Relaxed crystal structures

LaCu16Ga8Al7Te32 (P-4), relaxed in HSEsol:
{"group": "P-4", "cell": {"a": 12.042, "c": 12.02}, "sites": [["La", "1a", 0, 0, 0], ["Al", "1c", 0.5, 0.5, 0], ["Al", "2g", 0, 0.5, 0], ["Al", "4h", 0.2513, 0.2509, 0.5008], ["Cu", "1b", 0, 0, 0.5], ["Cu", "1d", 0.5, 0.5, 0.5], ["Cu", "2g", 0, 0.5, 0.4965], ["Cu", "4h", 0.2543, 0.2535, -0.0033], ["Cu", "4h", -0.0029, 0.2531, 0.2559], ["Cu", "4h", 0.5004, 0.2504, 0.2495], ["Ga", "4h", 0.2575, 0.0025, 0.2573], ["Ga", "4h", 0.2505, 0.4991, 0.2497], ["Te", "4h", 0.144, 0.1457, 0.1444], ["Te", "4h", 0.6251, 0.1277, 0.1257], ["Te", "4h", 0.1247, 0.6284, 0.126], ["Te", "4h", 0.6233, 0.6276, 0.1244], ["Te", "4h", 0.376, 0.3791, 0.6258], ["Te", "4h", 0.873, 0.3847, 0.6194], ["Te", "4h", 0.3763, 0.8773, 0.623], ["Te", "4h", 0.8762, 0.8765, 0.6239]]}

LaCu16Ga8Al7Te32 (P1), no spin, relaxed in HSEsol:
{"group": "P1", "cell": {"a": 11.999, "b": 12.033, "c": 11.964, "alpha": 89.41, "beta": 89.24, "gamma": 90.63}, "sites": [["La", "1a", 0.0698, 0.0661, 0.9381], ["Al", "1a", 0.506, 0.5061, -0.0008], ["Al", "1a", 0, 0.4993, 0.0006], ["Al", "1a", 0.5019, -0.0011, 0.0013], ["Al", "1a", 0.251, 0.2485, 0.5037], ["Al", "1a", 0.7473, 0.2514, 0.4953], ["Al", "1a", 0.2515, 0.7488, 0.4981], ["Al", "1a", 0.7509, 0.7515, 0.4948], ["Cu", "1a", 0.0009, -0.0001, 0.5], ["Cu", "1a", 0.4998, 0.5021, 0.4991], ["Cu", "1a", -0.0013, 0.5097, 0.49], ["Cu", "1a", 0.509, -0.0024, 0.4952], ["Cu", "1a", 0.2557, 0.2509, 0.0067], ["Cu", "1a", 0.7431, 0.2583, 0.0038], ["Cu", "1a", 0.2593, 0.7402, 0.0062], ["Cu", "1a", 0.7659, 0.7622, 0.0012], ["Cu", "1a", -0.006, 0.2623, 0.2631], ["Cu", "1a", -0.0013, 0.7647, 0.2365], ["Cu", "1a", 0.2517, 0.9908, 0.7475], ["Cu", "1a", 0.744, -0.0041, 0.7415], ["Cu", "1a", 0.5009, 0.2519, 0.2498], ["Cu", "1a", 0.5049, 0.752, 0.2472], ["Cu", "1a", 0.2482, 0.4958, 0.7519], ["Cu", "1a", 0.7481, 0.5026, 0.7476], ["Ga", "1a", 0.2589, 0.0013, 0.2601], ["Ga", "1a", 0.7637, -0.0029, 0.2363], ["Ga", "1a", 0.9822, 0.259, 0.7396], ["Ga", "1a", -0.0006, 0.7401, 0.7408], ["Ga", "1a", 0.2519, 0.5003, 0.2504], ["Ga", "1a", 0.7505, 0.5056, 0.2479], ["Ga", "1a", 0.4982, 0.2512, 0.7491], ["Ga", "1a", 0.5001, 0.7508, 0.7492], ["Te", "1a", 0.1418, 0.1487, 0.1602], ["Te", "1a", 0.8985, 0.8958, 0.1016], ["Te", "1a", 0.1426, 0.8427, 0.8613], ["Te", "1a", 0.8446, 0.1398, 0.86], ["Te", "1a", 0.6244, 0.1278, 0.1262], ["Te", "1a", 0.3744, 0.8713, 0.1272], ["Te", "1a", 0.1227, 0.366, 0.8762], ["Te", "1a", 0.8708, 0.6223, 0.8751], ["Te", "1a", 0.1239, 0.6264, 0.1271], ["Te", "1a", 0.8731, 0.3715, 0.1275], ["Te", "1a", 0.6287, 0.8734, 0.8758], ["Te", "1a", 0.3678, 0.1208, 0.8767], ["Te", "1a", 0.6322, 0.6359, 0.1204], ["Te", "1a", 0.3803, 0.376, 0.1245], ["Te", "1a", 0.6257, 0.377, 0.8735], ["Te", "1a", 0.3729, 0.6203, 0.874], ["Te", "1a", 0.3743, 0.379, 0.6258], ["Te", "1a", 0.6242, 0.6233, 0.6228], ["Te", "1a", 0.3813, 0.6262, 0.3727], ["Te", "1a", 0.6202, 0.3785, 0.3732], ["Te", "1a", 0.8697, 0.3895, 0.6125], ["Te", "1a", 0.1268, 0.6139, 0.6204], ["Te", "1a", 0.3855, 0.1263, 0.3829], ["Te", "1a", 0.6286, 0.8773, 0.3675], ["Te", "1a", 0.3798, 0.8781, 0.6191], ["Te", "1a", 0.6217, 0.1228, 0.6227], ["Te", "1a", 0.881, 0.6337, 0.3659], ["Te", "1a", 0.1245, 0.3786, 0.3826], ["Te", "1a", 0.8748, 0.8756, 0.624], ["Te", "1a", 0.1195, 0.1207, 0.6313], ["Te", "1a", 0.8772, 0.1239, 0.3768], ["Te", "1a", 0.1218, 0.8743, 0.3762]]}

SrCu15ZnGa8Al7Te32 (P1), relaxed in HSEsol:
{"group": "P1", "cell": {"a": 12.024, "b": 12.055, "c": 11.998, "alpha": 90.47, "beta": 90.62, "gamma": 90.53}, "sites": [["Sr", "1a", 0.9277, 0.931, 0.9347], ["Al", "1a", 0.4959, 0.4971, -0.0037], ["Al", "1a", -0.0029, 0.5027, 0.0025], ["Al", "1a", 0.5001, -0.0009, 0.0032], ["Al", "1a", 0.2486, 0.2489, 0.4969], ["Al", "1a", 0.7488, 0.2515, 0.4979], ["Al", "1a", 0.2519, 0.7493, 0.4959], ["Al", "1a", 0.7486, 0.7517, 0.5031], ["Cu", "1a", -0.0018, 0.0001, 0.5], ["Cu", "1a", 0.5001, 0.499, 0.4989], ["Cu", "1a", 0.0004, 0.492, 0.4908], ["Cu", "1a", 0.4923, 0.0021, 0.4962], ["Zn", "1a", 0.2356, 0.2394, 0.0041], ["Cu", "1a", 0.7413, 0.2596, 0.0067], ["Cu", "1a", 0.2551, 0.7433, 0.0037], ["Cu", "1a", 0.7428, 0.7472, 1.0051], ["Cu", "1a", 1.0009, 0.2394, 0.2408], ["Cu", "1a", 0.004, 0.7404, 0.2628], ["Cu", "1a", 0.2539, 0.0023, 0.7405], ["Cu", "1a", 0.7469, 1.0086, 0.7447], ["Cu", "1a", 0.4975, 0.2469, 0.2486], ["Cu", "1a", 0.4995, 0.7493, 0.2503], ["Cu", "1a", 0.2524, 0.4995, 0.7469], ["Cu", "1a", 0.7517, 0.5037, 0.7506], ["Ga", "1a", 0.2417, 0.0035, 0.242], ["Ga", "1a", 0.7431, 0.9957, 0.2586], ["Ga", "1a", 0.9947, 0.2553, 0.7412], ["Ga", "1a", 0.0186, 0.7425, 0.7403], ["Ga", "1a", 0.246, 0.498, 0.2506], ["Ga", "1a", 0.7483, 0.5009, 0.2509], ["Ga", "1a", 0.5022, 0.2529, 0.7472], ["Ga", "1a", 0.5005, 0.7494, 0.7486], ["Te", "1a", 0.1045, 0.1069, 0.1108], ["Te", "1a", 0.856, 0.8495, 0.1585], ["Te", "1a", 0.1552, 0.8595, 0.859], ["Te", "1a", 0.8536, 0.1563, 0.8608], ["Te", "1a", 0.6261, 0.128, 0.1274], ["Te", "1a", 0.3749, 0.872, 0.1267], ["Te", "1a", 0.1253, 0.3801, 0.872], ["Te", "1a", 0.8763, 0.632, 0.8745], ["Te", "1a", 0.1253, 0.63, 0.1275], ["Te", "1a", 0.8751, 0.3735, 0.1279], ["Te", "1a", 0.63, 0.8783, 0.8751], ["Te", "1a", 0.3743, 0.124, 0.8721], ["Te", "1a", 0.6188, 0.6239, 0.125], ["Te", "1a", 0.3719, 0.3692, 0.1246], ["Te", "1a", 0.6279, 0.3799, 0.8744], ["Te", "1a", 0.3728, 0.6241, 0.8739], ["Te", "1a", 0.3752, 0.3781, 0.6228], ["Te", "1a", 0.6249, 0.6213, 0.6258], ["Te", "1a", 0.3794, 0.6226, 0.3731], ["Te", "1a", 0.6191, 0.3747, 0.373], ["Te", "1a", 0.8733, 0.3859, 0.6195], ["Te", "1a", 0.1294, 0.6111, 0.6122], ["Te", "1a", 0.3738, 0.1245, 0.371], ["Te", "1a", 0.6143, 0.8743, 0.383], ["Te", "1a", 0.378, 0.8774, 0.6215], ["Te", "1a", 0.6194, 0.123, 0.6183], ["Te", "1a", 0.8752, 0.6217, 0.3825], ["Te", "1a", 0.1191, 0.368, 0.3686], ["Te", "1a", 0.8792, 0.8781, 0.6296], ["Te", "1a", 0.124, 0.1242, 0.6242], ["Te", "1a", 0.8771, 0.1253, 0.3758], ["Te", "1a", 0.1226, 0.8768, 0.3765]]}

Cu15Zn2Ga8Al7Te32 (P1), no spin, relaxed in HSEsol:
{"group": "P1", "cell": {"a": 12.006, "b": 12.006, "c": 11.913, "alpha": 90, "beta": 90, "gamma": 90.01}, "sites": [["Zn", "1a", 0.9969, 0.9966, 0.9957], ["Al", "1a", 0.5012, 0.5016, -0.0037], ["Al", "1a", -0.0028, 0.5015, 0.0013], ["Al", "1a", 0.5017, -0.0024, 0.0017], ["Al", "1a", 0.249, 0.2491, 0.4995], ["Al", "1a", 0.7498, 0.2492, 0.4983], ["Al", "1a", 0.2489, 0.7498, 0.499], ["Al", "1a", 0.7497, 0.75, 0.4995], ["Cu", "1a", -0.001, -0.0009, 0.499], ["Cu", "1a", 0.4997, 0.5, 0.4989], ["Cu", "1a", -0.0011, 0.4999, 0.4992], ["Cu", "1a", 0.4999, -0.0008, 0.4989], ["Zn", "1a", 0.2476, 0.2478, 0.0014], ["Cu", "1a", 0.7499, 0.249, -0.0017], ["Cu", "1a", 0.2489, 0.75, -0.0021], ["Cu", "1a", 0.7498, 0.7499, 1.0001], ["Cu", "1a", 0.9994, 0.2504, 0.2501], ["Cu", "1a", -0.0026, 0.7502, 0.2494], ["Cu", "1a", 0.2476, -0.0034, 0.7478], ["Cu", "1a", 0.7498, 1.0007, 0.7488], ["Cu", "1a", 0.5008, 0.2476, 0.2499], ["Cu", "1a", 0.4997, 0.75, 0.2492], ["Cu", "1a", 0.25, 0.5007, 0.7482], ["Cu", "1a", 0.7502, 0.5, 0.7488], ["Ga", "1a", 0.2506, 0.0005, 0.2499], ["Ga", "1a", 0.7514, 0.9956, 0.2477], ["Ga", "1a", 0.9933, 0.2445, 0.7481], ["Ga", "1a", 0.0026, 0.7517, 0.7503], ["Ga", "1a", 0.2459, 0.5019, 0.2514], ["Ga", "1a", 0.7497, 0.5, 0.2494], ["Ga", "1a", 0.5019, 0.2524, 0.7467], ["Ga", "1a", 0.4996, 0.7499, 0.7487], ["Te", "1a", 0.1204, 0.1246, 0.1267], ["Te", "1a", 0.8746, 0.8699, 0.1235], ["Te", "1a", 0.129, 0.8744, 0.8745], ["Te", "1a", 0.8689, 0.1239, 0.8749], ["Te", "1a", 0.6259, 0.1278, 0.1245], ["Te", "1a", 0.3738, 0.8703, 0.1242], ["Te", "1a", 0.1242, 0.3763, 0.8708], ["Te", "1a", 0.8712, 0.6255, 0.8736], ["Te", "1a", 0.124, 0.6299, 0.1241], ["Te", "1a", 0.8738, 0.3703, 0.1243], ["Te", "1a", 0.6288, 0.8744, 0.8737], ["Te", "1a", 0.3736, 0.1216, 0.8708], ["Te", "1a", 0.6242, 0.6283, 0.124], ["Te", "1a", 0.3773, 0.3742, 0.127], ["Te", "1a", 0.6294, 0.3749, 0.8743], ["Te", "1a", 0.3704, 0.6251, 0.874], ["Te", "1a", 0.3741, 0.3791, 0.6234], ["Te", "1a", 0.6245, 0.6207, 0.6241], ["Te", "1a", 0.3784, 0.6247, 0.3741], ["Te", "1a", 0.6205, 0.3748, 0.3741], ["Te", "1a", 0.8743, 0.3788, 0.6231], ["Te", "1a", 0.1239, 0.6206, 0.6232], ["Te", "1a", 0.379, 0.1247, 0.3754], ["Te", "1a", 0.6205, 0.8745, 0.3748], ["Te", "1a", 0.3751, 0.8782, 0.623], ["Te", "1a", 0.6241, 0.1206, 0.6232], ["Te", "1a", 0.8781, 0.6243, 0.3749], ["Te", "1a", 0.12, 0.3746, 0.3755], ["Te", "1a", 0.8747, 0.8781, 0.6246], ["Te", "1a", 0.1241, 0.1203, 0.624], ["Te", "1a", 0.8779, 0.1238, 0.3737], ["Te", "1a", 0.1206, 0.8749, 0.3736]]}

BiCu16Ga8Al7Te32 (P-4), relaxed in HSEsol:
{"group": "P-4", "cell": {"a": 12.039, "c": 11.976}, "sites": [["Bi", "1a", 0, 0, 0], ["Al", "1c", 0.5, 0.5, 0], ["Al", "2g", 0, 0.5, 0.0002], ["Al", "4h", 0.2508, 0.2505, 0.5008], ["Cu", "1b", 0, 0, 0.5], ["Cu", "1d", 0.5, 0.5, 0.5], ["Cu", "2g", 0, 0.5, 0.4982], ["Cu", "4h", 0.2545, 0.2534, -0.0024], ["Cu", "4h", -0.0024, 0.2538, 0.2555], ["Cu", "4h", 0.5005, 0.2497, 0.2499], ["Ga", "4h", 0.2545, 0.0018, 0.2544], ["Ga", "4h", 0.2508, 0.4998, 0.2499], ["Te", "4h", 0.1401, 0.1452, 0.1407], ["Te", "4h", 0.6253, 0.1279, 0.1252], ["Te", "4h", 0.125, 0.6283, 0.1258], ["Te", "4h", 0.6231, 0.6277, 0.1251], ["Te", "4h", 0.3753, 0.3793, 0.6254], ["Te", "4h", 0.874, 0.3823, 0.6212], ["Te", "4h", 0.3769, 0.8771, 0.6228], ["Te", "4h", 0.8758, 0.8774, 0.6244]]}

PbCu15ZnGa8Al7Te32 (P-4), relaxed in HSEsol:
{"group": "P-4", "cell": {"a": 12.059, "c": 12.009}, "sites": [["Pb", "1a", 0, 0, 0], ["Al", "1c", 0.5, 0.5, 0], ["Al", "2g", 0, 0.5, 0.0003], ["Al", "4h", 0.2526, 0.2521, 0.4988], ["Zn", "1b", 0, 0, 0.5], ["Cu", "1d", 0.5, 0.5, 0.5], ["Cu", "2g", 0, 0.5, 0.4978], ["Cu", "4h", 0.2551, 0.2541, -0.0036], ["Cu", "4h", -0.0005, 0.255, 0.2559], ["Cu", "4h", 0.5005, 0.2498, 0.2497], ["Ga", "4h", 0.2564, 0.0088, 0.2504], ["Ga", "4h", 0.2508, 0.499, 0.2488], ["Te", "4h", 0.1418, 0.149, 0.1412], ["Te", "4h", 0.6252, 0.1274, 0.1258], ["Te", "4h", 0.1248, 0.6284, 0.1263], ["Te", "4h", 0.6226, 0.6277, 0.1245], ["Te", "4h", 0.3757, 0.379, 0.6261], ["Te", "4h", 0.8737, 0.3841, 0.62], ["Te", "4h", 0.3779, 0.8767, 0.6221], ["Te", "4h", 0.8739, 0.8732, 0.6283]]}

AgBiCu15Ga8Al7Te32 (P-4), relaxed in HSEsol:
{"group": "P-4", "cell": {"a": 12.067, "c": 12.002}, "sites": [["Bi", "1a", 0, 0, 0], ["Al", "1c", 0.5, 0.5, 0], ["Al", "2g", 0, 0.5, 0.0009], ["Al", "4h", 0.2528, 0.2527, 0.5011], ["Ag", "1b", 0, 0, 0.5], ["Cu", "1d", 0.5, 0.5, 0.5], ["Cu", "2g", 0, 0.5, 0.4981], ["Cu", "4h", 0.2543, 0.2536, -0.0024], ["Cu", "4h", -0.0007, 0.2562, 0.253], ["Cu", "4h", 0.5002, 0.2496, 0.2497], ["Ga", "4h", 0.2567, 0.0018, 0.2528], ["Ga", "4h", 0.2512, 0.4997, 0.2497], ["Te", "4h", 0.1406, 0.1445, 0.1404], ["Te", "4h", 0.6241, 0.1279, 0.124], ["Te", "4h", 0.1255, 0.6277, 0.1251], ["Te", "4h", 0.6231, 0.6278, 0.1248], ["Te", "4h", 0.3765, 0.3807, 0.6261], ["Te", "4h", 0.8737, 0.3824, 0.6209], ["Te", "4h", 0.3772, 0.8766, 0.6228], ["Te", "4h", 0.8688, 0.871, 0.6314]]}

KCu15InGa8Al7Te32 (P1), relaxed in HSEsol:
{"group": "P1", "cell": {"a": 12.038, "b": 12.079, "c": 12.031, "alpha": 90.48, "beta": 90.61, "gamma": 90.55}, "sites": [["K", "1a", 0.918, 0.9164, 0.9168], ["Al", "1a", 0.5005, 0.5005, 0.9928], ["Al", "1a", 0.9938, 0.5049, 0.0042], ["Al", "1a", 0.5037, 0.9955, 0.0051], ["Al", "1a", 0.2476, 0.2479, 0.4975], ["Al", "1a", 0.749, 0.2513, 0.4971], ["Al", "1a", 0.252, 0.7487, 0.4973], ["Al", "1a", 0.749, 0.7514, 0.5032], ["Cu", "1a", 0.9977, -0.0009, 0.5008], ["Cu", "1a", 0.5003, 0.4993, 0.4988], ["Cu", "1a", 0.0003, 0.4923, 0.4895], ["Cu", "1a", 0.494, 0.0017, 0.4953], ["In", "1a", 0.2341, 0.2372, 0.0056], ["Cu", "1a", 0.7427, 0.2579, 0.0053], ["Cu", "1a", 0.2549, 0.7433, 0.0035], ["Cu", "1a", 0.7455, 0.7469, 0.0092], ["Cu", "1a", -0.0004, 0.2383, 0.2423], ["Cu", "1a", 0.0008, 0.742, 0.2625], ["Cu", "1a", 0.2525, -0.0016, 0.7381], ["Cu", "1a", 0.7469, 0.0112, 0.7446], ["Cu", "1a", 0.5001, 0.2442, 0.2497], ["Cu", "1a", 0.4993, 0.7491, 0.2506], ["Cu", "1a", 0.2541, 0.5017, 0.745], ["Cu", "1a", 0.752, 0.5034, 0.7495], ["Ga", "1a", 0.2428, 0.0006, 0.2463], ["Ga", "1a", 0.7456, 0.992, 0.2578], ["Ga", "1a", 0.988, 0.2521, 0.7395], ["Ga", "1a", 0.0206, 0.7438, 0.742], ["Ga", "1a", 0.2431, 0.5012, 0.253], ["Ga", "1a", 0.7488, 0.5001, 0.2514], ["Ga", "1a", 0.505, 0.2554, 0.7441], ["Ga", "1a", 0.5008, 0.7503, 0.7491], ["Te", "1a", 0.0959, 0.0959, 0.1168], ["Te", "1a", 0.8641, 0.8571, 0.1534], ["Te", "1a", 0.1567, 0.8595, 0.8602], ["Te", "1a", 0.8578, 0.1524, 0.8657], ["Te", "1a", 0.6278, 0.1266, 0.1277], ["Te", "1a", 0.3746, 0.8714, 0.1272], ["Te", "1a", 0.1198, 0.3855, 0.8661], ["Te", "1a", 0.8753, 0.6303, 0.8735], ["Te", "1a", 0.1242, 0.6313, 0.1277], ["Te", "1a", 0.8746, 0.3724, 0.1281], ["Te", "1a", 0.631, 0.8767, 0.8751], ["Te", "1a", 0.3804, 0.1177, 0.866], ["Te", "1a", 0.6203, 0.6244, 0.1264], ["Te", "1a", 0.379, 0.3759, 0.1299], ["Te", "1a", 0.6299, 0.3788, 0.874], ["Te", "1a", 0.3731, 0.6246, 0.8739], ["Te", "1a", 0.3748, 0.3783, 0.622], ["Te", "1a", 0.6246, 0.6215, 0.626], ["Te", "1a", 0.3793, 0.623, 0.3737], ["Te", "1a", 0.6192, 0.3745, 0.3734], ["Te", "1a", 0.8726, 0.3864, 0.6175], ["Te", "1a", 0.1286, 0.6111, 0.6119], ["Te", "1a", 0.3742, 0.1245, 0.3719], ["Te", "1a", 0.6151, 0.8734, 0.3824], ["Te", "1a", 0.3796, 0.8769, 0.62], ["Te", "1a", 0.6202, 0.1231, 0.6175], ["Te", "1a", 0.8748, 0.6218, 0.3817], ["Te", "1a", 0.119, 0.367, 0.3684], ["Te", "1a", 0.8785, 0.8769, 0.629], ["Te", "1a", 0.1233, 0.124, 0.6248], ["Te", "1a", 0.8762, 0.1242, 0.3767], ["Te", "1a", 0.1222, 0.8748, 0.3784]]}

AgBiCu15Ga8Al7Te32 (P1), relaxed in HSEsol:
{"group": "P1", "cell": {"a": 12.042, "b": 12.053, "c": 11.975, "alpha": 89.89, "beta": 89.79, "gamma": 90.23}, "sites": [["Bi", "1a", 0.0847, 0.0735, 0.9264], ["Al", "1a", 0.5051, 0.5031, -0.0002], ["Al", "1a", -0.0002, 0.5002, 0.0002], ["Al", "1a", 0.5028, -0.0001, -0.0001], ["Al", "1a", 0.253, 0.2513, 0.5008], ["Al", "1a", 0.7458, 0.2527, 0.4955], ["Al", "1a", 0.2525, 0.7476, 0.4978], ["Al", "1a", 0.7475, 0.7482, 0.4969], ["Ag", "1a", 0.0013, 0.0003, 0.4975], ["Cu", "1a", 0.5, 0.5012, 0.499], ["Cu", "1a", 0.0002, 0.5063, 0.4927], ["Cu", "1a", 0.5058, 0.0003, 0.498], ["Cu", "1a", 0.254, 0.252, 0.0049], ["Cu", "1a", 0.7468, 0.252, 0.0023], ["Cu", "1a", 0.2575, 0.7404, 0.0058], ["Cu", "1a", 0.76, 0.7575, 0.0054], ["Cu", "1a", 0.9937, 0.2601, 0.2573], ["Cu", "1a", 0.9914, 0.7571, 0.2372], ["Cu", "1a", 0.2553, 0.9918, 0.7477], ["Cu", "1a", 0.7442, 0.9975, 0.7483], ["Cu", "1a", 0.5002, 0.2502, 0.2484], ["Cu", "1a", 0.5025, 0.7506, 0.249], ["Cu", "1a", 0.2492, 0.4977, 0.7505], ["Cu", "1a", 0.7486, 0.5015, 0.7489], ["Ga", "1a", 0.2578, -0.0027, 0.2547], ["Ga", "1a", 0.7558, 0.9911, 0.2389], ["Ga", "1a", 0.9872, 0.2606, 0.7411], ["Ga", "1a", -0.0038, 0.7412, 0.7454], ["Ga", "1a", 0.2511, 0.5006, 0.249], ["Ga", "1a", 0.7495, 0.5031, 0.2488], ["Ga", "1a", 0.5005, 0.2519, 0.7489], ["Ga", "1a", 0.5005, 0.7507, 0.7494], ["Te", "1a", 0.1357, 0.1424, 0.1508], ["Te", "1a", 0.8886, 0.889, 0.1091], ["Te", "1a", 0.141, 0.8497, 0.865], ["Te", "1a", 0.8592, 0.1331, 0.8655], ["Te", "1a", 0.6247, 0.1272, 0.1255], ["Te", "1a", 0.3771, 0.8711, 0.1238], ["Te", "1a", 0.1249, 0.3723, 0.8749], ["Te", "1a", 0.8694, 0.623, 0.8768], ["Te", "1a", 0.1234, 0.6273, 0.1263], ["Te", "1a", 0.8732, 0.3728, 0.1246], ["Te", "1a", 0.6289, 0.8724, 0.8769], ["Te", "1a", 0.373, 0.1239, 0.8753], ["Te", "1a", 0.629, 0.633, 0.1227], ["Te", "1a", 0.379, 0.3753, 0.124], ["Te", "1a", 0.6293, 0.3752, 0.8745], ["Te", "1a", 0.3738, 0.6215, 0.8737], ["Te", "1a", 0.3764, 0.3803, 0.625], ["Te", "1a", 0.6233, 0.621, 0.6242], ["Te", "1a", 0.381, 0.6242, 0.373], ["Te", "1a", 0.6185, 0.3781, 0.3723], ["Te", "1a", 0.8702, 0.3881, 0.614], ["Te", "1a", 0.1264, 0.6178, 0.6222], ["Te", "1a", 0.383, 0.1256, 0.3784], ["Te", "1a", 0.6237, 0.8759, 0.3725], ["Te", "1a", 0.3797, 0.8774, 0.619], ["Te", "1a", 0.6249, 0.1232, 0.6244], ["Te", "1a", 0.879, 0.6298, 0.3697], ["Te", "1a", 0.124, 0.3772, 0.3777], ["Te", "1a", 0.8683, 0.8714, 0.6294], ["Te", "1a", 0.1288, 0.129, 0.633], ["Te", "1a", 0.8688, 0.1295, 0.3685], ["Te", "1a", 0.1268, 0.8656, 0.367]]}
